Relaxed structures from a DFT study of interstitial H near the interface of HfO2/SiO2 on Si(110)

They can include metastable forms and reference structures, such as a clean host or a free molecule. Learned potentials proposed many of the starting structures, and made any amorphous part.

A periodic cell (H5Hf34O130Si122, charge -1), relaxed in r2SCAN:
291
Lattice="10.8885 0 0 0 11.549 0 -0.6497 0.8591 35.8661" pbc="T T T"
Si 2.403 5.866 0.18
Si 6.712 7.972 0.244
Si 2.553 9.881 0.224
Si 6.756 3.96 0.335
Si 8.023 5.996 0.26
Si 1.183 7.926 0.315
Si 7.903 10.039 0.311
Si 1.218 0.229 0.539
Si 6.495 0.378 0.509
Si 8.103 2.048 0.488
Si 2.568 2.14 0.467
Si 1.1 3.955 0.532
Si 3.927 5.968 2.085
Si 5.307 7.914 2.173
Si 3.884 9.807 2.211
Si 5.355 4.07 2.268
Si 9.334 5.984 2.265
Si 10.726 7.921 2.281
Si 9.324 9.854 2.253
Si 5.183 0.209 2.393
Si 10.762 0.17 2.438
Si 9.432 2.099 2.398
Si 3.928 2.182 2.368
Si 10.69 4.058 2.44
Si 2.591 5.988 4.114
Si 6.638 0.188 4.238
Si 7.987 2.12 4.247
Si 6.66 4.073 4.222
Si 8.008 5.999 4.204
Si 1.188 7.894 4.209
Si 6.615 7.896 4.155
Si 2.569 9.797 4.191
Si 7.994 9.81 4.201
Si 1.244 0.186 4.294
Si 2.543 2.159 4.262
Si 1.205 4.09 4.3
Si 5.28 0.2 6.148
Si 5.287 4.063 6.132
Si 3.913 5.98 6.094
Si 9.359 5.99 6.136
Si 5.28 7.893 6.094
Si 3.933 9.814 6.125
Si 9.358 9.812 6.139
Si 10.723 0.193 6.155
Si 3.933 2.137 6.152
Si 9.367 2.13 6.171
Si 10.723 4.069 6.215
Si 10.742 7.895 6.152
Si 1.225 0.193 8.029
Si 7.99 5.985 8.044
Si 6.608 7.89 8.029
Si 6.631 0.204 8.07
Si 2.575 2.13 8.073
Si 8.002 2.13 8.103
Si 1.21 4.05 8.139
Si 6.638 4.051 8.061
Si 2.581 5.964 8.069
Si 1.228 7.903 8.067
Si 2.586 9.823 8.069
Si 7.976 9.809 8.064
Si 9.414 5.997 9.912
Si 10.697 11.726 9.87
Si 3.894 2.135 10.024
Si 9.405 2.121 10.016
Si 5.312 4.025 10.009
Si 3.918 5.93 10.035
Si -0.136 7.919 9.977
Si 5.25 7.885 9.957
Si 3.912 9.826 10.039
Si 9.348 9.815 9.981
Si 5.273 11.751 9.991
Si -0.162 4.072 10.071
Si 2.361 2.165 11.846
Si 6.859 4.016 11.813
Si 8.09 5.995 11.807
Si 6.701 7.875 11.788
Si 1.12 11.726 11.757
Si 1.245 7.869 11.888
Si 6.674 11.768 11.872
Si 8.118 2.053 11.992
Si 2.545 5.939 11.989
Si 2.528 9.843 11.985
Si 8.037 9.818 11.954
Si 1.025 4.068 12.13
Si 5.366 4.095 13.527
Si 5.155 0.443 13.623
Si 3.824 2.339 13.592
Si 5.386 8.002 13.692
Si -0.123 11.699 13.715
Si 4.066 6.005 13.803
Si 9.283 5.992 13.814
Si -0.065 7.773 13.805
Si 4.109 9.926 13.767
Si 9.496 9.676 13.861
Si 9.231 1.885 14.13
Si 10.443 3.984 14.159
O 1.251 11.831 14.674
H 5.855 0.735 14.877
H 8.286 6.21 14.9
O 6.368 8.308 14.97
O 3.27 2.78 15.116
O 5.621 3.943 15.195
O 0.852 7.784 15.203
O 3.497 5.47 15.289
O 8.761 9.312 15.299
O 8.249 1.459 15.409
O 3.877 9.714 15.393
O 0.261 4.229 15.655
Si 4.094 4.023 15.845
Si 7.277 9.211 15.954
O 6.843 10.775 16.088
Si 1.251 11.519 16.253
O 0.435 10.129 16.392
Si 7.619 0.557 16.636
Si 0.938 8.602 16.592
Si 3.457 9.912 16.924
O 2.693 11.345 16.949
O 0.483 1.138 16.994
Si -0.14 4.495 17.193
O 2.437 8.669 17.199
O 9.392 5.38 17.334
O 4.041 3.908 17.427
O 7.192 8.489 17.375
O 6.539 1.393 17.529
O 8.787 11.602 17.64
O -0.029 7.998 17.704
O 10.398 3.154 18.015
O 1.045 5.251 17.994
O 4.548 9.932 18.115
Si 0.462 1.918 18.391
O 7.053 5.875 18.64
Si 8.643 5.746 18.703
O 1.925 2.302 18.983
Si 6.522 1.783 19.118
O 8.991 7.317 19.164
Hf 6.86 7.922 19.218
O 7.322 3.145 19.34
Si 10.489 7.985 19.261
Hf 3.661 3.714 19.356
Hf 9.114 11.104 19.515
O -0.127 1.002 19.627
Si 1.244 5.517 19.607
O 5.01 2.045 19.738
O 4.784 7.896 19.657
Si 4.245 9.476 19.672
O 2.83 5.559 19.823
O 7.723 9.597 19.923
O 7.258 0.589 19.98
O 0.584 6.955 20.015
O 10.389 9.431 19.977
O 9.009 4.965 20.073
O 2.742 9.797 20.112
O 0.575 4.323 20.459
O 5.033 4.785 20.483
Hf 7.005 4.538 20.724
O 5.246 10.101 20.773
O 6.722 6.72 21.028
Hf 1.603 1.462 21.055
O 2.999 2.949 21.116
Hf 4.515 6.644 21.441
O 9.034 11.269 21.544
Hf 6.919 10.757 21.666
O 3.168 12.026 21.773
Hf 10.097 4.611 21.918
Hf 4.591 2.091 21.974
O 3.113 7.969 22.009
O 0.721 11.211 21.979
O 6.393 3.046 22.052
O 9.533 7.45 22.114
Hf 2.483 9.998 22.129
Hf 9.987 9.431 22.272
O 8.082 5.011 22.499
O 5.631 11.996 22.631
O 9.417 2.858 22.707
O 7.794 9.21 22.672
O 0.99 2.201 22.774
O 3.419 5.56 22.765
Hf 7.748 7.088 22.867
O 0.954 8.774 22.9
O 0.517 5.527 22.958
O 5.614 7.38 23.125
Hf 10.137 0.877 23.228
Hf 1.775 6.964 23.421
O 3.778 2.875 23.696
O 8.201 0.929 23.844
Hf 7.555 2.884 23.771
O 3.74 10.005 23.765
O 9.841 10.504 23.924
O 6.006 4.63 24.44
Hf 4.038 4.82 24.513
Hf 4.858 8.488 24.64
O 6.224 10.127 24.63
Hf 4.894 11.684 24.586
Hf 1.883 2.33 24.71
O 6.057 1.824 24.805
O 8.358 6.544 24.756
O 3.315 7.068 24.827
O 0.182 1.185 24.969
O 3.06 0.792 25.217
O 2.101 4.324 25.181
O 0.702 6.912 25.271
Hf 8.219 10.553 25.39
O 7.937 3.474 25.679
O 9.431 9.043 25.877
O 5.886 7.084 25.983
Hf 7.117 5.398 26.063
Hf 9.796 7.227 26.147
O 8.943 12.006 26.449
O 3.955 5.399 26.622
O 4.497 9.199 26.595
O 5.131 11.806 26.635
Hf 1.835 5.796 26.676
O 1.536 2.125 26.823
Hf 6.404 2.344 26.751
O 4.366 2.625 27.027
Hf -0.054 12.043 27.033
O 7.297 10.021 27.112
O 0.128 4.939 27.322
Hf 3.201 0.895 27.421
O 8.493 6.148 27.389
O 1.752 10.855 27.354
O 6.202 4.238 27.474
Hf 4.506 7.3 27.484
O 2.494 7.584 27.585
Hf 5.628 10.237 27.937
O -0.148 7.516 27.971
O 2.361 4.632 28.349
Hf 1.141 9.039 28.281
Hf 4.252 4.099 28.435
O -0.494 10.422 28.442
O 6.74 1.525 28.489
Hf 0.728 3.3 28.495
O -0.26 1.591 28.573
H 9.693 3.721 28.643
O 5.394 8.473 28.928
Hf 9.653 5.617 29.007
O 4.205 11.461 29.032
O 2.811 2.088 29.148
O 4.807 6.006 29.065
O 8.113 11.354 29.723
Si 9.562 10.663 29.827
Si 7.301 1.18 29.961
O 8.037 4.856 29.951
O 1.772 8.96 30.092
O 0.357 4.462 30.196
O 4.78 3.34 30.344
O 9.264 9.201 30.356
Hf 4.093 1.22 30.563
O 8.288 2.3 30.552
Hf 5.396 7.183 30.626
O 9.761 6.746 30.67
O 6.016 0.92 30.907
O -0.381 11.477 30.858
O 7.237 7.616 31.041
Si 8.138 3.802 31.154
Si 8.812 7.919 31.197
O 4.037 8.373 31.372
Si 2.445 8.48 31.496
O 0.466 2.326 31.679
Si 0.118 3.917 31.707
Si 5.246 4.047 31.768
O 4.927 5.603 31.786
O 1.842 7.037 31.929
Si -0.189 0.904 32.111
O 6.814 3.818 32.089
O 9.443 4.078 32.106
O 3.255 11.843 32.098
O 1.129 4.653 32.746
O 2.059 9.515 32.671
O 4.383 3.111 32.816
O 9.011 8.349 32.758
O 9.285 1.108 32.887
Si 2.29 11.049 33.118
O 0.844 11.764 33.142
Si 1.325 6.201 33.193
O -0.132 6.661 33.701
Si 9.597 7.695 34.079
Si 4.33 3.057 34.436
Si 8.957 1.159 34.457
O 2.313 6.422 34.493
O 2.772 10.97 34.69
O 8.128 2.494 34.888
O 2.791 3.061 34.931
O 8.444 6.882 34.882
H 5.147 8.801 34.93
O 8.176 11.338 34.874
O 5.019 1.692 34.999
O 5.088 4.406 34.958
O 10.24 8.855 35.02
O -0.53 1.279 35.222
H -0.504 4.638 35.269

A periodic cell (H5Hf34O130Si122, charge -1), relaxed in r2SCAN:
291
Lattice="10.8885 0 0 0 11.549 0 -0.6497 0.8591 35.8661" pbc="T T T"
Si 2.421 5.865 0.149
Si 2.592 9.87 0.225
Si 8.048 6.005 0.313
Si 1.201 7.927 0.309
Si 6.74 7.981 0.272
Si 7.923 10.052 0.329
Si 6.793 3.969 0.371
Si 6.519 0.4 0.511
Si 8.144 2.052 0.493
Si 2.601 2.153 0.485
Si 1.123 3.959 0.54
Si 1.269 0.226 0.557
Si 3.951 5.973 2.077
Si 5.333 7.919 2.196
Si 3.915 9.813 2.225
Si 5.384 4.078 2.295
Si 9.364 5.997 2.304
Si 10.756 7.933 2.29
Si 9.354 9.869 2.269
Si 5.214 0.22 2.402
Si 9.469 2.105 2.41
Si 3.957 2.192 2.389
Si 10.806 0.177 2.457
Si 10.72 4.07 2.454
Si 2.622 6 4.119
Si 6.692 4.085 4.247
Si 8.038 6.013 4.239
Si 1.22 7.909 4.221
Si 6.644 7.908 4.179
Si 2.603 9.81 4.212
Si 8.025 9.822 4.221
Si 1.276 0.198 4.321
Si 6.668 0.2 4.252
Si 8.021 2.13 4.261
Si 2.573 2.171 4.284
Si 1.235 4.102 4.316
Si 3.944 5.995 6.106
Si 5.311 7.909 6.12
Si 5.313 0.215 6.167
Si 10.755 0.208 6.183
Si 9.398 2.144 6.192
Si 3.964 2.153 6.175
Si 5.32 4.079 6.158
Si 10.755 4.085 6.236
Si 9.391 6.007 6.168
Si -0.112 7.912 6.172
Si 3.964 9.831 6.152
Si 9.388 9.826 6.162
Si 1.256 0.21 8.059
Si 6.663 0.221 8.091
Si 2.607 2.148 8.096
Si 8.035 2.147 8.129
Si 6.672 4.071 8.089
Si 2.613 5.983 8.085
Si 8.023 6.007 8.076
Si 1.261 7.923 8.092
Si 6.638 7.91 8.059
Si 2.62 9.842 8.102
Si 8.008 9.826 8.089
Si 1.24 4.069 8.161
Si 9.444 6.026 9.946
Si -0.158 11.744 9.904
Si 9.437 2.141 10.047
Si 3.928 2.155 10.045
Si 5.346 4.048 10.036
Si -0.1 7.945 10.009
Si 5.282 7.909 9.992
Si 9.379 9.835 10.009
Si 5.308 11.77 10.016
Si -0.134 4.096 10.094
Si 3.95 5.953 10.054
Si 3.943 9.849 10.081
Si 6.895 4.043 11.841
Si 8.123 6.027 11.846
Si 6.727 7.905 11.833
Si 1.151 11.744 11.795
Si 2.384 2.188 11.857
Si 1.28 7.902 11.926
Si 6.712 11.789 11.896
Si 8.15 2.077 12.026
Si 2.571 5.967 12.003
Si 8.08 9.838 11.992
Si 2.576 9.873 12.047
Si 1.053 4.093 12.151
Si 5.389 4.127 13.543
Si 5.197 0.489 13.649
Si 3.847 2.369 13.595
Si 5.414 8.032 13.747
Si 4.09 6.039 13.815
Si 9.323 6.018 13.85
Si -0.091 11.728 13.756
Si -0.01 7.792 13.859
Si 9.541 9.695 13.91
Si 4.159 9.973 13.857
Si 9.252 1.907 14.175
Si 10.474 4.003 14.186
O 1.284 11.868 14.715
H 5.906 0.852 14.88
H 8.325 6.233 14.934
O 6.404 8.298 15.031
O 3.281 2.806 15.115
O 5.631 3.972 15.213
O 0.928 7.782 15.246
O 3.504 5.499 15.291
O 8.785 9.341 15.337
O 8.27 1.495 15.461
O 3.963 9.807 15.494
O 0.299 4.245 15.677
Si 4.097 4.052 15.844
Si 7.299 9.248 15.988
O 6.844 10.81 16.066
Si 1.264 11.533 16.29
O 0.485 10.121 16.39
Si 1.012 8.611 16.633
Si 7.609 0.579 16.664
O 0.423 1.109 17.02
Si 3.507 9.989 17.022
O 2.692 11.396 17.022
Si -0.122 4.508 17.211
O 9.415 5.404 17.339
O 2.506 8.717 17.257
O 4.026 3.94 17.424
O 7.222 8.584 17.438
O 6.527 1.393 17.577
O 0.035 8.014 17.741
O 8.748 11.586 17.679
O 10.389 3.166 18.017
O 1.06 5.258 18.024
O 4.591 10.057 18.226
Si 0.412 1.904 18.409
Si 8.667 5.755 18.713
O 7.075 5.887 18.653
O 1.89 2.27 18.983
Si 6.498 1.78 19.171
O 9.015 7.329 19.163
Hf 3.634 3.752 19.341
Hf 6.885 7.942 19.262
Si 10.506 8.008 19.287
O 7.315 3.135 19.39
Si 1.244 5.548 19.636
Hf 9.012 11.083 19.563
O -0.193 1.022 19.659
O 4.971 2.084 19.746
O 4.827 8.006 19.732
O 2.835 5.61 19.836
Si 4.321 9.598 19.797
O 10.383 9.457 19.992
O 7.208 0.587 20.06
O 9.031 4.951 20.069
O 0.599 6.984 20.053
O 7.698 9.568 20.096
O 2.787 9.883 20.167
O 0.587 4.339 20.471
O 5.019 4.791 20.476
Hf 7.013 4.574 20.728
Hf 1.568 1.489 21.043
O 6.716 6.729 21.028
O 5.258 10.184 20.978
O 2.914 3.018 21.096
Hf 4.489 6.663 21.438
O 9.044 11.265 21.578
O 3.121 0.564 21.865
Hf 10.091 4.487 21.939
Hf 4.529 2.232 21.955
O 9.504 7.518 22.039
O 3.093 7.982 22.038
Hf 6.931 10.86 21.967
O 0.705 11.25 21.99
O 6.351 3.148 22.087
Hf 2.439 10.025 22.158
Hf 10.002 9.446 22.282
O 8.138 5.071 22.459
O 5.569 0.667 22.651
O 0.852 2.299 22.715
O 9.247 2.792 22.768
O 3.376 5.556 22.751
Hf 7.768 7.098 22.847
O 0.936 8.759 22.929
O 7.922 9.269 22.931
O 0.424 5.521 22.977
O 5.616 7.35 23.113
Hf 10.08 0.877 23.183
Hf 1.738 6.935 23.435
O 8.014 0.713 23.643
O 3.747 2.922 23.73
Hf 7.408 2.757 23.824
O 3.601 10.019 23.815
O 9.952 10.566 23.955
O 6.098 10.209 24.296
O 5.99 4.535 24.431
Hf 4.035 4.889 24.526
Hf 4.694 11.751 24.49
Hf 4.807 8.507 24.595
Hf 1.756 2.417 24.687
O 8.351 6.559 24.736
O 3.296 7.054 24.792
O 0.017 1.351 24.972
O 6.059 1.715 25.029
O 2.88 0.867 25.134
O 2.056 4.368 25.189
Hf 8.141 10.453 25.171
O 0.67 6.827 25.333
O 7.982 3.417 25.643
O 5.832 6.942 25.916
O 9.499 9.095 25.854
Hf 7.146 5.329 26.015
Hf 9.75 7.264 26.105
O 8.758 11.948 26.317
O 4.436 9.068 26.503
O 4.746 11.489 26.466
O 3.884 5.339 26.635
O 7.122 9.751 26.73
O 1.527 2.133 26.829
Hf 1.732 5.683 26.788
Hf 6.547 2.191 26.925
Hf -0.259 12.062 26.939
O 1.601 10.814 27.206
Hf 3.072 0.748 27.359
O 4.514 2.356 27.435
O 6.23 4.18 27.423
O 8.513 6.119 27.351
Hf 4.485 7.282 27.422
O 0.085 4.737 27.541
O 2.442 7.488 27.61
Hf 5.651 10.266 27.835
O -0.18 7.469 27.966
Hf 1.108 9.032 28.211
O 6.551 12.146 28.166
O 10.338 1.766 28.361
Hf 4.367 4.149 28.399
O 2.411 4.5 28.416
O -0.508 10.448 28.438
H 7.59 2.451 28.633
Hf 0.948 3.039 28.655
O 5.352 8.499 28.862
Hf 9.716 5.693 28.994
O 4.92 6.018 29.024
O 4.014 11.316 28.971
O 2.472 1.812 29.249
Si 7.336 1.217 29.621
O 8.207 11.386 29.712
O 8.24 4.618 29.757
Si 9.62 10.692 29.862
O 1.716 8.989 30.032
O 0.149 4.358 30.109
O 4.556 3.359 30.321
O 9.329 9.245 30.443
Hf 4.035 1.117 30.457
O 5.971 1.083 30.54
Hf 5.366 7.252 30.577
O 8.287 2.14 30.666
O 9.719 6.772 30.66
O -0.262 11.501 30.844
O 7.225 7.652 30.973
Si 8.137 3.684 31.076
Si 8.787 7.956 31.213
O 3.989 8.43 31.314
Si 2.397 8.527 31.44
O 0.455 2.354 31.631
Si 0.025 3.921 31.683
Si 5.149 4.088 31.693
O 4.844 5.654 31.709
O 6.743 3.903 31.865
O 1.799 7.082 31.881
Si -0.132 0.916 32.116
O 9.365 4.06 32.115
O 3.387 11.785 32.112
O 1.083 4.697 32.633
O 2.009 9.553 32.624
O 4.399 3.185 32.839
O 8.927 8.318 32.793
O 9.359 1.067 32.919
Si 1.299 6.228 33.142
Si 2.354 11.054 33.113
O 0.959 11.865 33.141
O -0.155 6.668 33.669
Si 9.586 7.694 34.097
Si 4.361 3.108 34.449
O 2.291 6.42 34.444
Si 8.999 1.145 34.478
O 2.816 10.924 34.688
O 8.171 2.489 34.893
O 2.821 3.105 34.95
O 8.477 6.871 34.942
O 8.202 11.333 34.89
O 5.045 1.734 35.007
O 5.121 4.448 34.992
H 5.179 8.798 34.956
O -0.627 8.862 35.007
O -0.498 1.261 35.259
H -0.477 4.63 35.274

A periodic cell (H5Hf34O130Si122, charge -1), relaxed in r2SCAN:
291
Lattice="10.8885 0 0 0 11.549 0 -0.6497 0.8591 35.8661" pbc="T T T"
Si 2.369 5.858 0.144
Si 2.531 9.864 0.245
Si 8.005 5.999 0.34
Si 1.139 7.921 0.303
Si 6.702 7.979 0.266
Si 7.881 10.05 0.332
Si 6.745 3.975 0.411
Si 1.211 0.232 0.546
Si 6.479 0.393 0.545
Si 8.092 2.057 0.514
Si 2.554 2.152 0.486
Si 1.073 3.955 0.542
Si 3.898 5.975 2.073
Si 5.285 7.917 2.184
Si 3.862 9.81 2.233
Si 5.327 4.081 2.314
Si 9.32 5.994 2.321
Si 10.71 7.927 2.29
Si 9.313 9.864 2.266
Si 5.161 0.214 2.42
Si 9.43 2.102 2.414
Si 3.909 2.188 2.391
Si 10.762 0.173 2.453
Si 10.675 4.067 2.458
Si 2.576 6 4.115
Si 7.988 6.011 4.244
Si 1.175 7.906 4.217
Si 6.597 7.907 4.167
Si 2.556 9.806 4.214
Si 7.98 9.82 4.213
Si 1.233 0.195 4.314
Si 6.624 0.197 4.257
Si 7.973 2.129 4.256
Si 2.527 2.168 4.283
Si 1.193 4.101 4.314
Si 6.645 4.084 4.254
Si 3.9 5.995 6.098
Si 5.267 7.908 6.106
Si 3.923 9.829 6.143
Si 5.269 0.214 6.168
Si 10.709 0.207 6.169
Si 9.354 2.144 6.181
Si 3.921 2.15 6.17
Si 5.272 4.078 6.157
Si 10.711 4.084 6.228
Si 9.347 6.006 6.164
Si 10.73 7.911 6.161
Si 9.344 9.825 6.15
Si 1.214 0.211 8.04
Si 6.598 7.909 8.037
Si 6.622 0.223 8.086
Si 2.564 2.148 8.088
Si 7.991 2.15 8.112
Si 1.2 4.069 8.149
Si 6.628 4.071 8.08
Si 2.57 5.983 8.074
Si 7.978 6.005 8.067
Si 1.219 7.923 8.074
Si 2.576 9.843 8.084
Si 7.964 9.828 8.075
Si 9.405 6.021 9.928
Si 10.686 11.749 9.878
Si 9.396 2.146 10.021
Si 3.887 2.159 10.037
Si 5.304 4.05 10.024
Si 3.91 5.953 10.039
Si -0.147 7.943 9.981
Si 5.24 7.909 9.961
Si 9.338 9.839 9.989
Si 5.266 11.775 10.008
Si -0.171 4.096 10.079
Si 3.904 9.85 10.052
Si 6.853 4.046 11.825
Si 8.088 6.023 11.826
Si 6.698 7.901 11.785
Si 1.113 11.754 11.759
Si 2.351 2.194 11.853
Si 1.24 7.896 11.883
Si 6.666 11.796 11.889
Si 8.111 2.083 11.993
Si 2.539 5.968 11.991
Si 8.03 9.846 11.962
Si 2.519 9.872 11.995
Si 1.019 4.099 12.135
Si 5.358 4.125 13.536
Si 5.139 0.476 13.636
Si 3.811 2.373 13.6
Si 5.381 8.034 13.683
Si -0.128 11.741 13.716
Si 4.061 6.038 13.805
Si 9.286 6.03 13.831
Si -0.06 7.811 13.801
Si 4.101 9.954 13.776
Si 9.5 9.713 13.861
Si 9.228 1.929 14.124
Si 10.448 4.022 14.168
O 1.251 11.886 14.666
H 5.821 0.779 14.897
H 8.291 6.25 14.917
O 6.385 8.348 14.94
O 3.258 2.817 15.123
O 5.61 3.977 15.203
O 0.881 7.839 15.182
O 3.489 5.508 15.289
O 8.773 9.347 15.3
O 8.229 1.513 15.389
O 3.886 9.725 15.403
O 0.28 4.255 15.656
Si 4.083 4.061 15.851
Si 7.28 9.25 15.936
O 6.848 10.815 16.062
Si 1.263 11.57 16.245
O 0.446 10.18 16.378
Si 7.61 0.604 16.615
Si 0.943 8.651 16.576
Si 3.461 9.951 16.93
O 2.71 11.391 16.928
O 0.506 1.188 16.996
Si -0.113 4.534 17.197
O 2.43 8.719 17.214
O 9.418 5.419 17.32
O 4.027 3.952 17.432
O 7.178 8.525 17.35
O 6.521 1.426 17.508
O 8.792 11.666 17.608
O -0.051 8.037 17.657
O 10.427 3.198 18.028
O 1.078 5.293 17.988
O 4.547 9.983 18.124
Si 0.483 1.955 18.401
O 7.061 5.921 18.598
Si 8.649 5.783 18.68
O 1.944 2.332 19.001
Si 6.514 1.836 19.093
O 8.993 7.358 19.141
Hf 6.86 7.961 19.197
Si 10.486 8.035 19.22
O 7.301 3.206 19.293
Hf 3.648 3.758 19.361
Hf 9.115 11.159 19.481
O -0.105 1.029 19.624
Si 1.263 5.589 19.6
O 5.001 2.087 19.721
O 4.793 7.963 19.68
Si 4.256 9.538 19.686
O 2.849 5.623 19.831
O 10.394 9.488 19.922
O 7.718 9.659 19.874
O 7.268 0.653 19.957
O 9.018 4.997 20.044
O 0.61 7.035 19.97
O 2.753 9.837 20.138
O 0.594 4.405 20.46
O 5.032 4.803 20.492
Hf 7.019 4.582 20.709
O 5.252 10.192 20.776
O 6.713 6.75 20.976
Hf 1.626 1.476 21.075
O 2.99 2.998 21.138
Hf 4.507 6.666 21.439
O 9.058 11.321 21.51
Hf 6.943 10.824 21.64
O 3.2 12.063 21.779
Hf 4.615 2.159 21.948
Hf 10.101 4.646 21.916
O 6.423 3.1 22.026
O 9.563 7.507 22.021
O 3.094 7.974 22.026
O 0.743 11.21 21.978
Hf 10.033 9.46 22.207
Hf 2.505 10.01 22.158
O 8.12 5.102 22.461
O 5.697 0.562 22.641
O 9.421 2.845 22.572
O 7.807 9.256 22.58
O 1.015 2.182 22.819
O 3.433 5.572 22.808
Hf 7.769 7.17 22.786
O 0.518 5.568 22.984
O 0.965 8.79 22.958
O 5.627 7.429 23.073
Hf 10.118 0.898 23.206
Hf 1.793 6.978 23.482
O 3.844 2.829 23.74
O 3.808 10.057 23.74
Hf 7.583 2.932 23.778
O 8.228 0.953 23.858
O 9.797 10.482 23.872
O 6.038 4.647 24.332
Hf 4.086 4.807 24.529
Hf 4.956 11.755 24.542
Hf 4.913 8.516 24.629
O 6.275 10.199 24.575
Hf 1.881 2.269 24.744
O 8.36 6.924 24.721
O 3.352 7.128 24.846
O 0.14 1.148 24.994
O 6.19 1.883 25.022
O 3.076 0.733 25.21
O 8.432 3.939 25.213
O 2.125 4.253 25.234
O 0.701 6.814 25.395
Hf 8.278 10.522 25.363
Hf 7.255 5.394 25.9
O 5.881 7.071 25.922
Hf 9.813 7.405 26.124
O 9.814 9.309 26.064
O 8.796 12.021 26.468
O 3.972 5.365 26.621
O 4.502 9.207 26.575
O 5.125 11.719 26.612
Hf 1.821 5.615 26.794
O 1.543 1.993 26.851
O 7.336 9.712 26.964
Hf -0.194 12.028 27.045
Hf 6.247 2.007 27.059
O 6.304 4.084 27.092
O 4.273 2.439 27.214
O 8.59 6.163 27.294
O 1.641 10.758 27.306
Hf 3.127 0.671 27.4
Hf 4.497 7.316 27.404
O 0.181 4.696 27.567
O 2.456 7.471 27.635
Hf 5.772 10.218 27.922
O -0.184 7.442 28.046
Hf 1.1 8.996 28.272
O -0.488 1.769 28.433
Hf 4.568 4.12 28.385
O 2.549 4.406 28.392
O 6.812 12.155 28.46
O 10.362 10.467 28.56
Hf 1.043 3.01 28.659
H 5.935 2.757 28.874
Hf 9.764 5.648 28.929
O 5.321 8.505 28.907
O 5.055 6.016 28.968
O 4.175 11.365 29.004
O 2.461 1.659 29.255
O 8.242 4.525 29.566
Si 7.253 0.812 30.029
Si 9.667 10.552 30.026
O 0.192 4.28 30.103
O 1.807 8.975 30.059
O 8.13 11.008 30.212
O 8.211 2.058 30.357
O 4.337 3.306 30.407
Hf 3.993 1.119 30.545
O 9.682 9.043 30.535
Hf 5.421 7.227 30.57
O 9.685 6.566 30.712
O 7.292 7.696 30.834
O 5.921 0.835 30.922
Si 8.089 3.596 30.867
O -0.268 11.491 30.927
Si 8.852 7.84 31.213
O 4.031 8.353 31.38
Si 2.438 8.477 31.476
O 0.482 2.313 31.743
O 6.698 3.757 31.663
Si -0.013 3.862 31.665
Si 5.104 4.031 31.676
O 4.912 5.615 31.688
O 1.793 7.04 31.886
O 9.284 3.904 31.958
O 3.244 11.804 32.147
Si -0.153 0.894 32.203
O 0.969 4.684 32.656
O 2.024 9.496 32.663
O 8.826 8.216 32.8
O 9.29 1.098 32.916
O 4.426 3.172 32.891
Si 1.252 6.207 33.145
Si 2.288 11.005 33.167
O 0.861 11.762 33.256
O -0.181 6.689 33.685
Si 9.53 7.673 34.118
O 2.249 6.388 34.447
Si 8.927 1.173 34.482
Si 4.329 3.109 34.491
O 2.79 10.892 34.727
O 8.088 2.509 34.892
H 5.153 8.788 34.941
O 8.146 11.351 34.887
O 2.777 3.107 34.952
O 5.07 4.456 35.035
O 8.453 6.832 34.985
O 10.187 8.868 35.007
O 4.995 1.73 35.052
O -0.572 1.307 35.265
H -0.525 4.62 35.275
